Relaxed point defects in TeZn3I4 (I-4m2)

Each is one defect in a periodic cell, named by the atoms that it adds and removes. Nearby atoms may have rearranged, and its site needn't be the most stable one. Unless it was free, the lattice is the bulk crystal's, which may come from another functional.

One I vacancy (I35Te9Zn27, charge +1), loosely relaxed in r2SCAN+rVV10:
71
Lattice="12.5878 0 0 0 12.5878 0 6.2939 6.2939 15.5237" pbc="T T T"
Te 8.394 8.399 -0.001
Zn 4.195 2.098 1.541
Zn 8.387 2.097 1.542
Zn 12.585 2.1 1.524
Zn 4.198 6.296 1.528
Zn 8.383 6.296 1.534
Zn 12.589 6.296 1.516
Zn 4.192 10.496 1.544
Zn 8.385 10.498 1.543
Zn 12.584 10.493 1.525
I 2.087 2.09 3.135
I 6.292 2.092 3.144
I 10.498 2.084 3.138
I 2.093 6.293 3.13
I 6.289 6.292 3.135
I 10.497 6.289 3.129
I 2.084 10.496 3.141
I 6.289 10.49 3.148
I 10.497 10.495 3.139
I 12.595 4.166 6.111
I 4.187 8.385 6.149
I 8.409 8.369 6.145
I 12.583 8.399 6.116
I 4.184 4.207 6.152
I 8.406 4.198 6.155
I 4.094 12.588 6.16
I 8.492 12.58 6.165
Zn 4.227 6.299 7.74
Zn 8.37 6.287 7.745
Zn 12.583 6.282 7.69
Zn 4.235 10.469 7.703
Zn 8.353 10.454 7.702
Zn 4.234 14.707 7.706
Zn 8.356 14.7 7.71
Zn 12.579 9.788 8.215
Zn 12.591 15.365 8.214
I 6.297 6.29 9.341
I 10.516 6.286 9.3
I 14.662 6.297 9.288
I 6.294 10.483 9.318
I 6.296 14.68 9.321
I 10.449 10.514 9.37
I 14.715 10.522 9.36
I 10.457 14.642 9.373
I 14.727 14.652 9.375
I 8.392 8.394 12.369
I 12.589 8.4 12.37
I 16.789 8.396 12.362
I 8.388 12.595 12.366
I 12.59 12.593 12.386
I 16.792 12.59 12.371
I 8.393 16.794 12.365
I 12.587 16.787 12.377
I 16.779 16.792 12.368
Zn 8.392 6.3 13.973
Zn 12.586 6.303 13.98
Zn 16.784 6.303 13.97
Zn 8.393 10.493 13.969
Zn 12.587 10.494 13.985
Zn 16.78 10.488 13.97
Zn 8.393 14.699 13.969
Zn 12.586 14.693 13.988
Zn 16.779 14.697 13.97
Te 6.294 6.296 15.511
Te 10.488 6.297 15.518
Te 14.687 6.298 15.515
Te 6.293 10.491 15.506
Te 10.485 10.488 15.518
Te 14.689 10.489 15.521
Te 6.292 14.69 15.506
Te 10.484 14.693 15.521

One I vacancy (I35Te9Zn27, charge -1), relaxed in r2SCAN+rVV10:
71
Lattice="12.5878 0 0 0 12.5878 0 6.2939 6.2939 15.5237" pbc="T T T"
Te 12.58 8.366 0
Zn 4.223 2.113 1.458
Zn 8.351 2.103 1.459
Zn 12.587 2.103 1.519
Zn 4.226 10.473 1.462
Zn 8.365 10.471 1.467
Zn 12.586 10.479 1.518
Zn 4.148 6.289 1.55
Zn 8.449 6.284 1.554
Zn 12.585 6.285 1.575
I 2.117 2.104 3.093
I 6.289 2.081 3.12
I 10.465 2.098 3.088
I 6.297 6.287 3.144
I 2.117 10.498 3.094
I 6.292 10.5 3.12
I 10.475 10.478 3.098
I 2.079 6.294 3.192
I 10.511 6.29 3.2
I 4.202 4.187 6.203
I 8.4 4.194 6.204
I 12.592 4.197 6.211
I 4.2 8.393 6.196
I 8.398 8.394 6.199
I 12.592 8.397 6.209
I 4.197 12.583 6.188
I 8.398 12.588 6.188
I 12.589 12.587 6.196
Zn 4.191 6.294 7.786
Zn 8.41 6.296 7.793
Zn 12.593 6.299 7.804
Zn 4.194 10.492 7.781
Zn 8.405 10.497 7.783
Zn 12.589 10.495 7.792
Zn 4.19 14.673 7.782
Zn 8.398 14.68 7.784
Zn 12.592 14.686 7.788
I 6.297 6.292 9.363
I 10.498 6.292 9.387
I 14.694 6.293 9.381
I 6.298 10.492 9.36
I 10.495 10.492 9.38
I 14.688 10.493 9.369
I 6.293 14.675 9.363
I 10.495 14.682 9.369
I 14.687 14.677 9.374
I 8.379 8.401 12.391
I 16.803 8.402 12.394
I 12.586 8.578 12.445
I 8.459 12.581 12.394
I 16.707 12.582 12.388
I 8.369 16.765 12.398
I 16.793 16.766 12.401
I 12.594 16.566 12.452
Zn 12.584 6.29 13.781
Zn 12.597 11.389 13.83
Zn 12.591 13.856 13.821
Zn 8.402 6.294 13.977
Zn 16.774 6.294 13.981
Zn 8.442 10.491 14.028
Zn 16.735 10.493 14.026
Zn 8.43 14.67 14.031
Zn 16.729 14.671 14.029
Te 6.295 6.293 15.512
Te 10.53 6.291 15.46
Te 14.641 6.282 15.455
Te 6.294 10.503 15.517
Te 10.572 10.529 15.486
Te 14.61 10.521 15.493
Te 10.557 14.642 15.494
Te 14.612 14.644 15.504

One I vacancy (I35Te9Zn27, charge -2, atomic moments summing to 0.5 μB), relaxed in r2SCAN+rVV10:
71
Lattice="12.5878 0 0 0 12.5878 0 6.2939 6.2939 15.5237" pbc="T T T"
Te 12.588 4.202 0.006
Te 12.583 8.379 0.012
Te 12.587 12.584 0.002
Zn 4.214 2.11 1.447
Zn 8.37 2.113 1.451
Zn 12.587 2.1 1.539
Zn 4.162 6.272 1.503
Zn 8.436 6.28 1.509
Zn 4.212 10.46 1.464
Zn 8.369 10.469 1.46
Zn 12.581 10.483 1.545
Zn 12.583 6.288 1.569
I 2.109 2.084 3.12
I 6.292 2.084 3.118
I 10.48 2.095 3.121
I 6.296 6.287 3.14
I 2.099 10.481 3.129
I 6.292 10.496 3.129
I 10.478 10.494 3.13
I 2.089 6.282 3.171
I 10.501 6.289 3.182
I 4.205 4.199 6.209
I 8.399 4.201 6.212
I 12.589 4.205 6.229
I 4.202 8.4 6.206
I 8.403 8.396 6.209
I 12.594 8.397 6.229
I 4.197 12.59 6.19
I 8.393 12.593 6.187
I 12.585 12.592 6.214
Zn 4.188 6.302 7.798
Zn 8.422 6.3 7.804
Zn 12.593 6.301 7.827
Zn 4.197 10.503 7.788
Zn 8.413 10.506 7.787
Zn 12.588 10.498 7.812
Zn 4.192 14.68 7.785
Zn 8.405 14.681 7.787
Zn 12.593 14.689 7.808
I 6.3 6.292 9.368
I 10.499 6.299 9.413
I 14.694 6.298 9.4
I 6.302 10.494 9.366
I 10.492 10.511 9.394
I 14.695 10.504 9.374
I 6.294 14.677 9.368
I 10.49 14.68 9.38
I 14.696 14.686 9.38
I 8.382 8.395 12.429
I 16.801 8.393 12.424
I 12.594 8.693 12.412
I 8.453 12.589 12.426
I 16.703 12.581 12.429
I 12.581 16.457 12.421
I 8.368 16.766 12.425
I 16.787 16.765 12.43
Zn 12.604 11.357 13.536
Zn 12.58 6.289 13.61
Zn 12.577 13.829 13.585
Zn 8.437 6.286 14.028
Zn 16.735 6.288 14.03
Zn 8.471 10.492 14.075
Zn 16.704 10.48 14.075
Zn 8.465 14.682 14.081
Zn 16.702 14.675 14.079
Te 10.582 6.281 15.456
Te 14.583 6.286 15.452
Te 10.627 10.508 15.464
Te 14.555 10.512 15.475
Te 10.614 14.646 15.486
Te 14.557 14.651 15.488

One Te vacancy (I36Te8Zn27, charge +2), relaxed in r2SCAN+rVV10:
71
Lattice="12.5878 0 0 0 12.5878 0 6.2939 6.2939 15.5237" pbc="T T T"
Te 8.376 8.377 0
Te 4.142 12.588 0.068
Te 8.439 12.586 0.071
Zn 12.583 6.293 1.446
Zn 4.198 2.165 1.56
Zn 8.375 2.164 1.559
Zn 4.202 6.294 1.572
Zn 8.381 6.29 1.572
Zn 4.201 10.425 1.559
Zn 8.375 10.421 1.562
Zn 12.577 2.694 2.001
Zn 12.588 9.897 1.997
I 6.288 2.089 3.147
I 2.058 6.294 3.098
I 10.525 6.293 3.099
I 6.287 10.507 3.149
I 2.124 2.057 3.22
I 10.442 2.062 3.225
I 6.291 6.299 3.16
I 2.13 10.542 3.219
I 10.453 10.539 3.214
I 4.205 4.194 6.169
I 8.392 4.199 6.17
I 12.591 4.191 6.182
I 4.192 8.39 6.166
I 8.39 8.392 6.173
I 12.588 8.391 6.179
I 4.203 12.583 6.187
I 8.38 12.588 6.182
I 12.585 12.586 6.195
Zn 4.194 6.294 7.745
Zn 8.398 6.295 7.749
Zn 12.589 6.293 7.761
Zn 4.184 10.475 7.763
Zn 8.399 10.483 7.761
Zn 12.587 10.484 7.772
Zn 4.19 14.691 7.76
Zn 8.407 14.697 7.758
Zn 12.588 14.687 7.776
I 6.295 6.296 9.324
I 10.49 6.292 9.342
I 14.69 6.292 9.339
I 6.292 10.5 9.34
I 10.49 10.49 9.348
I 6.298 14.678 9.333
I 14.683 10.489 9.352
I 10.491 14.688 9.354
I 14.688 14.677 9.352
I 8.329 8.425 12.305
I 16.812 8.436 12.293
I 8.348 16.746 12.299
I 16.828 16.756 12.305
I 12.578 8.351 12.425
I 8.368 12.588 12.37
I 12.58 12.588 12.36
I 16.791 12.588 12.374
I 12.591 16.819 12.421
Zn 8.984 6.292 13.518
Zn 16.188 6.303 13.524
Zn 12.58 10.497 13.945
Zn 12.586 14.678 13.947
Zn 8.454 10.502 13.959
Zn 16.71 10.501 13.96
Zn 8.457 14.676 13.957
Zn 16.714 14.68 13.959
Zn 12.585 6.291 14.074
Te 6.288 10.437 15.449
Te 6.292 14.736 15.449
Te 10.498 10.504 15.521
Te 14.664 10.503 15.519
Te 10.501 14.672 15.521

One Te vacancy (I36Te8Zn27, charge -2), relaxed in r2SCAN+rVV10:
71
Lattice="12.5878 0 0 0 12.5878 0 6.2939 6.2939 15.5237" pbc="T T T"
Te 4.175 4.186 -0.001
Te 12.584 3.907 0.164
Te 12.588 8.66 0.176
Zn 12.588 6.285 1.395
Zn 4.144 2.004 1.478
Zn 8.439 2.004 1.468
Zn 4.192 6.297 1.517
Zn 8.395 6.298 1.515
Zn 4.146 10.594 1.472
Zn 8.445 10.599 1.462
Zn 12.592 1.244 1.604
Zn 12.606 11.418 1.646
I 6.294 2.049 3.035
I 6.299 10.554 3.026
I 2.082 6.29 3.103
I 6.294 6.296 3.135
I 10.506 6.284 3.101
I 2.144 2.121 3.178
I 10.443 2.107 3.166
I 2.149 10.481 3.179
I 10.455 10.482 3.155
I 4.206 4.199 6.176
I 8.392 4.189 6.177
I 12.59 4.192 6.173
I 4.197 8.394 6.17
I 8.39 8.384 6.174
I 12.588 8.389 6.166
I 4.186 12.591 6.173
I 8.386 12.583 6.172
I 12.584 12.588 6.165
Zn 4.206 6.3 7.76
Zn 8.384 6.286 7.764
Zn 12.589 6.294 7.757
Zn 4.201 10.498 7.757
Zn 8.381 10.489 7.754
Zn 12.583 10.492 7.751
Zn 4.201 14.682 7.76
Zn 8.377 14.672 7.763
Zn 12.579 14.678 7.76
I 10.491 6.29 9.344
I 14.69 6.295 9.342
I 6.293 10.481 9.34
I 10.486 10.487 9.339
I 14.681 10.49 9.338
I 10.482 14.686 9.348
I 14.681 14.683 9.341
I 6.293 6.289 9.356
I 6.287 14.682 9.351
I 16.753 8.433 12.339
I 8.387 8.424 12.355
I 12.571 8.377 12.418
I 12.593 12.588 12.387
I 8.387 16.738 12.362
I 16.764 16.735 12.358
I 12.577 16.8 12.422
I 8.34 12.581 12.486
I 16.841 12.584 12.493
Zn 7.492 6.291 13.927
Zn 17.661 6.303 13.888
Zn 8.286 10.435 14.046
Zn 16.879 10.431 14.045
Zn 12.583 10.487 14.007
Zn 12.587 14.688 14.009
Zn 12.573 6.296 14.124
Zn 8.279 14.727 14.051
Zn 16.892 14.734 14.056
Te 14.95 6.303 15.348
Te 10.195 6.3 15.36
Te 14.696 10.482 15.519
Te 10.471 14.702 15.522
Te 14.7 14.702 15.521

One Te vacancy (I36Te8Zn27, charge +1, atomic moments summing to 0.5 μB), relaxed in r2SCAN+rVV10:
71
Lattice="12.5878 0 0 0 12.5878 0 6.2939 6.2939 15.5237" pbc="T T T"
Te 4.192 8.395 0.002
Te 8.384 8.389 -0.002
Te 4.105 12.592 0.067
Te 8.479 12.59 0.064
Zn 12.582 6.284 1.384
Zn 4.192 6.297 1.548
Zn 8.376 6.293 1.55
Zn 4.201 2.155 1.57
Zn 8.377 2.152 1.57
Zn 4.214 10.449 1.579
Zn 8.386 10.442 1.57
Zn 12.588 2.858 2.167
Zn 12.591 9.694 2.176
I 2.049 6.288 3.079
I 6.284 6.292 3.143
I 10.526 6.302 3.073
I 10.42 2.028 3.24
I 6.291 2.097 3.16
I 6.306 10.495 3.167
I 2.164 10.563 3.239
I 10.428 10.564 3.235
I 2.167 2.034 3.25
I 4.203 4.207 6.182
I 8.396 4.204 6.177
I 12.593 4.195 6.183
I 4.196 8.385 6.176
I 8.389 8.387 6.179
I 12.591 8.389 6.17
I 4.206 12.586 6.192
I 8.378 12.589 6.193
I 12.585 12.588 6.187
Zn 4.197 6.299 7.761
Zn 8.395 6.295 7.758
Zn 12.594 6.298 7.761
Zn 4.184 10.479 7.762
Zn 8.399 10.482 7.762
Zn 12.59 10.487 7.76
Zn 4.19 14.693 7.759
Zn 8.407 14.698 7.76
Zn 12.585 14.684 7.768
I 6.296 6.292 9.335
I 10.496 6.293 9.343
I 14.687 6.294 9.35
I 6.292 10.499 9.33
I 10.498 10.488 9.34
I 14.677 10.486 9.346
I 6.297 14.674 9.324
I 14.68 14.675 9.342
I 10.496 14.692 9.35
I 8.308 8.457 12.274
I 16.834 8.459 12.273
I 8.308 16.719 12.281
I 16.839 16.718 12.275
I 12.563 8.35 12.442
I 8.371 12.588 12.355
I 12.566 12.591 12.378
I 16.772 12.593 12.356
I 12.593 16.828 12.443
Zn 9.175 6.297 13.344
Zn 16.018 6.295 13.359
Zn 8.424 10.498 13.943
Zn 16.729 10.503 13.945
Zn 8.437 14.674 13.947
Zn 16.731 14.679 13.949
Zn 12.582 10.499 13.97
Zn 12.58 14.684 13.972
Zn 12.586 6.295 14.136
Te 6.283 10.393 15.456
Te 10.481 10.498 15.514
Te 14.679 10.494 15.519
Te 6.29 14.767 15.456

One Te vacancy (I36Te8Zn27, charge -1, atomic moments summing to 0.6 μB), relaxed in r2SCAN+rVV10:
71
Lattice="12.5878 0 0 0 12.5878 0 6.2939 6.2939 15.5237" pbc="T T T"
Te 8.391 4.193 -0.001
Te 4.189 8.399 0
Te 8.395 8.396 0.003
Te 12.579 3.969 0.15
Te 12.583 8.615 0.161
Zn 12.58 1.343 1.394
Zn 12.586 11.3 1.384
Zn 4.171 2.016 1.465
Zn 8.413 2.019 1.471
Zn 4.195 6.296 1.528
Zn 8.382 6.295 1.534
Zn 12.585 6.291 1.507
Zn 4.174 10.578 1.465
Zn 8.413 10.573 1.464
I 2.06 10.552 3.046
I 10.527 10.559 3.046
I 2.069 2.042 3.06
I 10.515 2.05 3.065
I 6.291 2.057 3.052
I 2.101 6.293 3.14
I 6.287 6.292 3.143
I 10.483 6.293 3.14
I 6.295 10.538 3.052
I 4.2 4.181 6.159
I 8.395 4.181 6.163
I 12.594 4.185 6.174
I 4.193 8.4 6.158
I 8.398 8.4 6.154
I 12.588 8.396 6.17
I 4.183 12.588 6.169
I 8.392 12.583 6.169
I 12.584 12.586 6.194
Zn 4.196 6.292 7.737
Zn 8.392 6.293 7.737
Zn 12.588 6.292 7.757
Zn 4.198 10.494 7.756
Zn 8.384 10.488 7.756
Zn 12.585 10.484 7.773
Zn 4.197 14.68 7.76
Zn 8.381 14.674 7.761
Zn 12.588 14.686 7.778
I 6.295 6.293 9.323
I 10.481 6.292 9.339
I 14.695 6.296 9.338
I 6.291 10.48 9.344
I 10.477 10.483 9.355
I 14.693 10.487 9.354
I 6.289 14.689 9.351
I 10.478 14.687 9.356
I 14.695 14.684 9.361
I 12.58 8.397 12.38
I 12.587 12.594 12.382
I 12.586 16.781 12.382
I 8.319 8.353 12.472
I 16.83 8.356 12.459
I 8.345 12.585 12.473
I 16.822 12.59 12.473
I 8.33 16.814 12.475
I 16.842 16.812 12.465
Zn 12.587 6.294 14.016
Zn 12.583 10.497 13.988
Zn 16.857 10.462 14.049
Zn 12.586 14.687 13.996
Zn 7.601 6.291 14.144
Zn 17.552 6.295 14.127
Zn 8.307 10.465 14.057
Zn 8.3 14.703 14.064
Zn 16.867 14.71 14.062
Te 10.264 6.296 15.367
Te 14.907 6.298 15.372
Te 10.482 10.486 15.522

One Zn vacancy (I36Te9Zn26, charge -2), loosely relaxed in r2SCAN+rVV10:
71
Lattice="12.5878 0 0 0 12.5878 0 6.2939 6.2939 15.5237" pbc="T T T"
Te 12.586 8.391 0.001
Te 12.588 0.219 0.16
Te 12.589 3.981 0.159
Zn 12.591 6.188 1.422
Zn 12.587 10.596 1.417
Zn 4.178 6.255 1.504
Zn 8.413 6.256 1.506
Zn 4.174 10.531 1.504
Zn 8.409 10.537 1.502
Zn 4.106 2.095 1.629
Zn 8.485 2.107 1.631
I 6.294 2.095 3.107
I 2.092 6.312 3.103
I 6.296 6.296 3.101
I 10.501 6.313 3.105
I 2.09 10.471 3.103
I 6.292 10.495 3.099
I 10.497 10.47 3.102
I 2.148 2.099 3.216
I 10.445 2.097 3.217
I 4.192 4.216 6.164
I 8.401 4.213 6.168
I 12.589 4.2 6.15
I 4.196 8.396 6.179
I 8.394 8.389 6.184
I 12.591 8.387 6.174
I 4.187 12.569 6.159
I 8.398 12.564 6.164
I 12.59 12.574 6.153
Zn 12.583 6.275 7.748
Zn 4.19 14.684 7.712
Zn 8.393 14.682 7.715
Zn 12.582 14.682 7.715
Zn 4.205 6.287 7.76
Zn 8.382 6.282 7.766
Zn 4.212 10.502 7.761
Zn 8.39 10.497 7.764
Zn 12.597 10.499 7.751
I 10.491 6.291 9.346
I 14.683 6.292 9.337
I 10.498 10.486 9.342
I 14.692 10.486 9.344
I 6.291 14.687 9.3
I 10.488 14.684 9.315
I 14.683 14.684 9.309
I 6.293 6.294 9.356
I 6.299 10.484 9.357
I 8.393 8.388 12.395
I 12.591 8.392 12.372
I 16.786 8.397 12.399
I 8.384 12.58 12.395
I 12.59 12.59 12.385
I 16.786 12.586 12.39
I 8.382 16.794 12.389
I 12.587 16.782 12.38
I 16.789 16.796 12.395
Zn 12.588 6.298 14.011
Zn 12.588 10.484 14.014
Zn 8.371 14.69 13.977
Zn 12.586 14.689 13.993
Zn 16.798 14.692 13.98
Zn 8.252 6.287 14.061
Zn 16.922 6.297 14.06
Zn 8.255 10.49 14.059
Zn 16.928 10.506 14.058
Te 10.468 6.324 15.5
Te 14.706 6.334 15.501
Te 10.468 10.459 15.503
Te 14.712 10.464 15.499
Te 10.483 14.687 15.515
Te 14.688 14.689 15.518

One Zn vacancy (I36Te9Zn26, charge -1, atomic moments summing to 0.6 μB), relaxed in r2SCAN+rVV10:
71
Lattice="12.5878 0 0 0 12.5878 0 6.2939 6.2939 15.5237" pbc="T T T"
Te 8.387 8.394 0.005
Te 12.585 8.389 0.048
Te 12.591 0.234 0.124
Te 12.585 3.959 0.125
Zn 12.592 6.17 1.512
Zn 4.202 6.264 1.509
Zn 8.383 6.264 1.516
Zn 4.201 10.527 1.508
Zn 8.382 10.528 1.514
Zn 12.588 10.608 1.51
Zn 4.151 2.102 1.617
Zn 8.437 2.102 1.618
I 2.093 2.099 3.096
I 6.295 2.094 3.14
I 10.5 2.102 3.093
I 2.107 6.283 3.117
I 6.29 6.29 3.128
I 10.488 6.28 3.117
I 2.104 10.509 3.116
I 6.29 10.49 3.126
I 10.485 10.506 3.117
I 12.589 4.194 6.148
I 4.185 12.575 6.149
I 4.187 4.209 6.156
I 8.399 4.204 6.161
I 4.196 8.395 6.172
I 8.394 8.387 6.173
I 12.593 8.388 6.17
I 8.401 12.572 6.155
I 12.59 12.584 6.15
Zn 12.585 6.276 7.746
Zn 12.596 10.5 7.748
Zn 4.192 14.683 7.713
Zn 8.391 14.681 7.719
Zn 12.582 14.683 7.728
Zn 4.202 6.287 7.753
Zn 8.384 6.281 7.758
Zn 4.209 10.502 7.753
Zn 8.397 10.496 7.753
I 6.292 6.288 9.348
I 10.489 6.286 9.34
I 14.687 6.289 9.334
I 6.302 10.488 9.344
I 10.496 10.488 9.339
I 14.695 10.486 9.338
I 6.292 14.685 9.307
I 10.481 14.682 9.321
I 14.69 14.681 9.314
I 8.397 8.394 12.375
I 12.594 8.399 12.356
I 16.787 8.392 12.373
I 8.359 12.566 12.436
I 12.588 12.6 12.37
I 16.81 12.57 12.434
I 8.359 16.802 12.433
I 12.585 16.784 12.37
I 16.812 16.803 12.435
Zn 8.315 6.333 14.047
Zn 12.59 6.305 13.975
Zn 16.866 6.333 14.048
Zn 12.589 10.495 13.976
Zn 16.859 10.454 14.046
Zn 8.375 14.686 14
Zn 12.588 14.693 13.976
Zn 16.794 14.689 14.003
Zn 8.313 10.453 14.05
Te 10.495 6.328 15.506
Te 14.685 6.326 15.507
Te 10.492 10.463 15.507
Te 14.683 10.466 15.509
Te 10.491 14.688 15.522

One interstitial I atom (I37Te9Zn27, charge +1), loosely relaxed in r2SCAN+rVV10:
73
Lattice="12.5878 0 0 0 12.5878 0 6.2939 6.2939 15.5237" pbc="T T T"
Te 4.096 4.119 0.128
Te 8.418 4.076 0.142
Te 12.57 4.115 0.111
Te 8.343 8.312 0.074
Te 12.501 8.347 0.084
Te 8.358 12.503 0.087
Te 12.533 12.525 0.068
Te 4.116 12.56 0.103
Te 4.025 8.406 0.174
Zn 12.559 2.014 1.641
Zn 8.321 6.22 1.618
Zn 12.526 6.243 1.611
Zn 4.136 6.253 1.631
Zn 8.365 10.406 1.626
Zn 12.529 10.441 1.629
Zn 4.119 2.033 1.679
Zn 8.386 1.972 1.676
Zn 4.109 10.51 1.701
I 10.476 2.04 3.25
I 6.254 2.059 3.215
I 2.034 6.258 3.205
I 6.24 6.261 3.196
I 10.419 6.282 3.189
I 6.262 10.436 3.203
I 10.439 10.455 3.225
I 2.045 2.064 3.266
I 2.008 10.477 3.26
I 12.448 4.362 6.028
I 4.189 4.231 6.062
I 8.316 4.255 6.147
I 4.234 8.335 6.095
I 4.238 12.489 6.062
I 8.404 8.43 6.207
I 12.56 8.466 6.154
I 8.411 12.598 6.17
I 12.611 12.609 6.164
Zn 4.54 14.627 7.442
Zn 12.322 14.813 7.477
Zn 4.182 6.301 7.732
Zn 12.515 6.381 7.725
Zn 4.31 10.403 7.681
Zn 8.362 14.734 7.68
Zn 8.349 6.327 7.771
Zn 8.455 10.523 7.789
Zn 12.626 10.521 7.778
I 14.779 15.188 8.727
I 14.802 10.37 9.241
I 6.241 6.279 9.345
I 10.457 6.342 9.347
I 14.639 6.392 9.283
I 6.331 10.485 9.335
I 6.293 14.67 9.314
I 10.431 14.818 9.253
I 10.554 10.584 9.384
I 13.666 13.581 10.816
I 8.35 8.347 12.43
I 16.733 8.3 12.444
I 8.318 16.746 12.438
I 16.682 16.685 12.42
I 12.549 8.298 12.458
I 16.827 12.449 12.514
I 8.245 12.555 12.455
I 12.457 16.767 12.523
I 12.07 12.42 12.922
Zn 16.732 6.199 14.037
Zn 8.335 6.258 14.046
Zn 8.326 10.427 14.03
Zn 16.724 14.605 14.032
Zn 12.526 6.246 14.126
Zn 16.787 10.35 14.084
Zn 8.286 14.664 14.05
Zn 12.577 10.116 14.293
Zn 12.447 14.833 14.278

One interstitial I atom (I37Te9Zn27, charge -1), loosely relaxed in r2SCAN+rVV10:
73
Lattice="12.5878 0 0 0 12.5878 0 6.2939 6.2939 15.5237" pbc="T T T"
Te 8.427 0.012 0.026
Te 8.421 4.182 0.023
Te 0.025 8.392 0.011
Te 4.151 8.396 0.042
Te 8.495 8.394 0.179
Zn 4.198 2.101 1.529
Zn 12.59 2.102 1.533
Zn 4.095 6.254 1.491
Zn 12.57 6.29 1.549
Zn 4.099 10.533 1.503
Zn 12.571 10.494 1.548
Zn 8.435 2.099 1.571
Zn 8.425 6.24 1.615
Zn 8.441 10.544 1.623
I 6.205 6.12 3.032
I 6.216 10.646 3.039
I 2.103 2.098 3.123
I 6.306 2.096 3.126
I 10.526 2.103 3.173
I 2.063 6.269 3.153
I 10.527 6.27 3.201
I 2.063 10.509 3.157
I 10.536 10.514 3.209
I 7.809 8.387 5.379
I 4.008 8.377 6.042
I 4.234 4.16 6.068
I 8.503 12.502 6.147
I 4.218 12.603 6.059
I 12.696 4.216 6.164
I 8.511 4.265 6.155
I 12.687 12.578 6.173
I 12.558 8.401 6.359
Zn 8.135 6.604 7.353
Zn 8.147 10.169 7.351
Zn 4.197 6.288 7.624
Zn 4.186 10.472 7.613
Zn 4.143 14.67 7.682
Zn 8.375 14.676 7.668
Zn 12.553 14.697 7.719
Zn 12.681 6.241 7.912
Zn 12.676 10.561 7.92
I 9.471 8.385 8.67
I 6.271 6.202 9.177
I 6.264 10.548 9.16
I 6.27 14.668 9.242
I 10.425 14.667 9.258
I 14.674 14.69 9.31
I 14.887 6.291 9.359
I 14.887 10.485 9.357
I 11.078 5.665 9.766
I 11.079 11.105 9.79
I 8.333 8.394 12.346
I 12.589 8.389 12.393
I 16.784 8.392 12.369
I 8.407 12.595 12.363
I 16.822 12.603 12.401
I 8.407 16.787 12.359
I 16.824 16.764 12.404
I 12.743 12.691 12.605
I 12.741 16.69 12.597
Zn 8.375 6.317 13.941
Zn 8.368 10.472 13.937
Zn 12.62 6.318 14.002
Zn 16.789 6.303 13.97
Zn 12.615 10.467 13.997
Zn 16.783 10.483 13.971
Zn 8.4 14.694 13.951
Zn 16.787 14.681 14.019
Zn 12.672 14.696 14.251
Te 6.295 6.293 15.519
Te 10.467 6.319 15.48
Te 6.291 10.496 15.517
Te 10.462 10.467 15.474

One interstitial Te atom (I36Te10Zn27, charge -2), relaxed in r2SCAN+rVV10:
73
Lattice="12.5878 0 0 0 12.5878 0 6.2939 6.2939 15.5237" pbc="T T T"
Te 8.408 4.329 0.034
Te 8.401 12.42 0.041
Te 4.422 8.401 0.116
Zn 8.51 2.079 1.358
Zn 12.523 6.345 1.361
Zn 12.517 10.448 1.365
Zn 4.292 2.102 1.493
Zn 12.664 2.105 1.464
Zn 8.435 6.627 1.46
Zn 8.432 10.111 1.476
Zn 4.197 6.289 1.679
Zn 4.186 10.518 1.678
Te 7.041 8.362 2.653
I 6.47 2.094 2.988
I 1.909 6.372 3.036
I 1.908 10.45 3.04
I 2.165 2.108 3.094
I 10.565 2.097 3.055
I 10.571 6.224 3.056
I 10.565 10.546 3.065
I 5.535 5.533 3.688
I 5.576 11.222 3.67
I 8.373 4.192 6.22
I 12.591 4.168 6.242
I 4.246 8.39 6.22
I 8.475 8.402 6.183
I 12.63 8.384 6.176
I 8.377 12.602 6.218
I 12.593 12.606 6.232
I 4.078 4.062 6.578
I 4.088 12.716 6.562
Zn 8.447 6.337 7.767
Zn 12.63 6.309 7.781
Zn 4.212 10.438 7.844
Zn 8.449 10.466 7.773
Zn 12.634 10.467 7.772
Zn 8.382 14.69 7.804
Zn 4.211 6.344 7.852
Zn 12.596 14.677 7.857
Zn 4.119 14.677 8.255
I 6.37 6.339 9.367
I 10.536 6.287 9.369
I 14.67 6.342 9.421
I 14.672 10.437 9.416
I 6.366 10.454 9.368
I 10.543 10.498 9.367
I 10.471 14.681 9.398
I 6.402 14.686 9.54
I 14.513 14.674 9.659
I 16.964 12.418 12.088
I 16.954 16.952 12.085
I 8.409 8.393 12.304
I 12.584 8.387 12.448
I 16.705 8.386 12.371
I 8.502 12.604 12.363
I 12.572 12.559 12.379
I 8.501 16.772 12.358
I 12.572 16.807 12.376
Zn 17.12 14.689 13.428
Zn 16.721 6.245 13.942
Zn 8.423 6.3 13.921
Zn 8.435 10.484 13.923
Zn 16.731 10.532 13.936
Zn 12.603 6.264 14.036
Zn 12.606 10.514 14.034
Zn 8.685 14.693 14.044
Zn 12.785 14.685 14.002
Te 15.142 14.673 14.984
Te 6.391 14.693 15.283
Te 6.289 6.309 15.413
Te 6.298 10.484 15.409
Te 10.476 10.524 15.519
Te 10.467 18.858 15.515
